Relaxed structures: Im-3m Li(100) on P4/nmm CuMnAs(001)

5 cells of Li(100) on 4 of CuMnAs(001), with [012] along [100]; the film is strained by −2.8% and −2.8% in the plane and +5.5% along its normal. The learned potential PET-MAD placed the film on the substrate, for up to three pairs of terminations. DFT then relaxed up to 6 Å on each side of the interface, with the rest of the substrate held and the rest of the film rigid, and the same atoms of each slab alone.

The interface (As16Cu16Li35Mn16), relaxed in r2SCAN+rVV10:
83
Lattice="7.5535 0 0 0 7.5535 0 0 0 38.4" pbc="T T F"
As 0 0 7.689
As 3.777 0 7.689
As 0 3.777 7.689
As 3.777 3.777 7.689
Mn 1.888 1.888 8.164
Mn 5.665 1.888 8.164
Mn 1.888 5.665 8.164
Mn 5.665 5.665 8.164
Mn 0 0 10.174
Mn 3.777 0 10.174
Mn 0 3.777 10.174
Mn 3.777 3.777 10.174
As 1.888 1.888 10.648
As 5.665 1.888 10.648
As 1.888 5.665 10.648
As 5.665 5.665 10.648
Cu 1.888 0 12.303
Cu 5.665 0 12.303
Cu 0 1.888 12.303
Cu 3.777 1.888 12.303
Cu 1.888 3.777 12.303
Cu 5.665 3.777 12.303
Cu 0 5.665 12.303
Cu 3.777 5.665 12.303
As 0.002 0 13.961
As 3.776 0.001 13.964
As 0.001 3.776 13.958
As 3.776 3.776 13.959
Mn 1.888 1.888 14.443
Mn 5.665 1.888 14.433
Mn 1.889 5.665 14.435
Mn 5.665 5.666 14.433
Mn 3.775 3.78 16.457
Mn 7.551 3.777 16.454
Mn 3.776 7.549 16.466
Mn 7.551 7.548 16.46
As 1.891 1.886 16.919
As 5.661 1.891 16.9
As 1.885 5.664 16.903
As 5.664 5.66 16.9
Cu 3.795 1.908 18.526
Cu 7.542 1.9 18.502
Cu 1.881 3.797 18.526
Cu 5.663 3.794 18.548
Cu 3.784 5.642 18.547
Cu 7.543 5.641 18.542
Cu 1.879 7.528 18.527
Cu 5.666 7.539 18.522
Li 1.889 1.9 20.232
Li 5.703 1.885 20.335
Li 3.78 7.54 20.342
Li 1.878 5.645 20.433
Li 7.534 7.553 20.362
Li 7.532 3.737 20.48
Li 3.764 3.795 20.488
Li 5.699 5.698 20.506
Li 1.664 0.32 22.559
Li 3.946 1.68 22.564
Li 1.619 3.118 22.942
Li 3.832 6.081 23.037
Li 5.651 3.708 23.099
Li 0.319 5.516 23.116
Li 6.49 0.621 23.178
Li 4.402 1.323 25.227
Li 7.423 2.833 25.227
Li 2.891 4.344 25.227
Li 5.912 5.855 25.227
Li 1.38 7.366 25.227
Li 6.665 0.571 27.006
Li 2.133 2.082 27.006
Li 5.154 3.593 27.006
Li 0.622 5.103 27.006
Li 3.644 6.614 27.006
Li 4.398 1.332 28.803
Li 7.42 2.843 28.803
Li 2.888 4.354 28.803
Li 5.909 5.864 28.803
Li 1.377 7.375 28.803
Li 6.661 0.579 30.737
Li 2.129 2.09 30.737
Li 5.15 3.6 30.737
Li 0.618 5.111 30.737
Li 3.639 6.622 30.737

The strained slab of Im-3m Li(100) alone (Li35), relaxed in r2SCAN+rVV10:
35
Lattice="7.5535 0 0 0 7.5535 0 0 0 25.6" pbc="T T F"
Li 6.649 0.607 7.062
Li 2.116 2.119 7.064
Li 5.136 3.628 7.061
Li 0.605 5.139 7.061
Li 3.627 6.651 7.061
Li 4.383 1.361 9.117
Li 7.403 2.872 9.117
Li 2.872 4.383 9.117
Li 5.893 5.892 9.116
Li 1.361 7.403 9.117
Li 6.65 0.602 11.041
Li 2.117 2.113 11.041
Li 5.138 3.624 11.042
Li 0.606 5.135 11.042
Li 3.629 6.646 11.041
Li 4.385 1.356 12.796
Li 7.406 2.867 12.796
Li 2.874 4.377 12.796
Li 5.895 5.888 12.796
Li 1.363 7.399 12.796
Li 6.648 0.604 14.576
Li 2.116 2.115 14.576
Li 5.137 3.626 14.576
Li 0.605 5.136 14.576
Li 3.627 6.647 14.576
Li 4.381 1.365 16.373
Li 7.403 2.876 16.373
Li 2.87 4.387 16.373
Li 5.892 5.897 16.373
Li 1.36 7.408 16.373
Li 6.644 0.612 18.307
Li 2.112 2.123 18.307
Li 5.133 3.633 18.307
Li 0.601 5.144 18.307
Li 3.622 6.655 18.307

The interface (As16Cu16Li35Mn16), relaxed in r2SCAN+rVV10:
83
Lattice="7.5535 0 0 0 7.5535 0 0 0 38.4" pbc="T T F"
Cu 1.888 0 7.696
Cu 5.665 0 7.696
Cu 0 1.888 7.696
Cu 3.777 1.888 7.696
Cu 1.888 3.777 7.696
Cu 5.665 3.777 7.696
Cu 0 5.665 7.696
Cu 3.777 5.665 7.696
As 0 0 9.351
As 3.777 0 9.351
As 0 3.777 9.351
As 3.777 3.777 9.351
Mn 1.888 1.888 9.826
Mn 5.665 1.888 9.826
Mn 1.888 5.665 9.826
Mn 5.665 5.665 9.826
Mn 0 0 11.835
Mn 3.777 0 11.835
Mn 0 3.777 11.835
Mn 3.777 3.777 11.835
As 1.888 1.888 12.31
As 5.665 1.888 12.31
As 1.888 5.665 12.31
As 5.665 5.665 12.31
Cu 3.779 1.888 13.966
Cu 7.551 1.888 13.966
Cu 1.888 3.779 13.966
Cu 5.665 3.779 13.968
Cu 3.779 5.665 13.969
Cu 7.551 5.665 13.968
Cu 1.889 7.551 13.967
Cu 5.665 7.551 13.969
As 3.778 3.78 15.592
As 7.55 3.778 15.592
As 7.552 7.55 15.593
As 3.78 7.551 15.594
Mn 1.888 1.888 16.116
Mn 5.665 1.888 16.136
Mn 1.888 5.665 16.136
Mn 5.664 5.665 16.168
Mn 3.782 3.788 18.087
Mn 7.54 3.782 18.085
Mn 3.788 7.547 18.09
Mn 7.546 7.54 18.088
As 1.89 1.887 18.584
As 5.663 1.886 18.617
As 1.887 5.666 18.617
As 5.662 5.665 18.669
Li 1.901 0.02 20.296
Li 0.017 1.873 20.282
Li 3.757 1.901 20.295
Li 1.874 3.759 20.281
Li 5.666 0.021 20.401
Li 5.664 3.753 20.387
Li 0.02 5.658 20.389
Li 3.75 5.663 20.398
Li 5.67 1.937 22.833
Li 1.853 5.673 22.829
Li 0.42 0.316 22.895
Li 3.467 0.454 22.929
Li 0.359 3.296 22.876
Li 3.284 3.444 22.906
Li 5.644 5.608 23.087
Li 6.365 0.316 25.192
Li 1.833 1.827 25.192
Li 4.855 3.338 25.192
Li 0.323 4.848 25.192
Li 3.344 6.359 25.192
Li 4.097 1.075 26.972
Li 7.118 2.586 26.972
Li 2.586 4.097 26.972
Li 5.607 5.607 26.972
Li 1.075 7.118 26.972
Li 6.362 0.326 28.769
Li 1.83 1.836 28.769
Li 4.851 3.347 28.769
Li 0.319 4.858 28.769
Li 3.341 6.368 28.769
Li 4.092 1.083 30.703
Li 7.114 2.594 30.703
Li 2.582 4.104 30.703
Li 5.603 5.615 30.703
Li 1.071 7.126 30.703
